Relaxed surfaces of ZrSnSe4 (P2/m)

Miller indices refer to the conventional cell with roughly a = 6.6 Å, b = 3.8 Å, c = 6.5 Å, beta = 90.2°. A slab's termination, or an adsorbate's site, needn't be the most stable one. Unless it was free, the lattice is the bulk crystal's, which may come from another functional.

A (001) slab (8 Se, 2 Sn and 2 Zr atoms), relaxed in r2SCAN:
12
Lattice="3.8113 0 0 0 6.7138 0 0 0 24.6302" pbc="T T F"
Se 0 2.038 7.514
Se 1.906 5.446 7.507
Sn 1.906 3.161 9.051
Zr 0 6.497 9.109
Se 0 4.23 10.64
Se 1.906 0.87 10.659
Se 0 1.847 13.99
Se 1.906 5.206 13.971
Zr 0 6.293 15.521
Sn 1.906 2.915 15.58
Se 1.906 0.631 17.123
Se 0 4.039 17.117
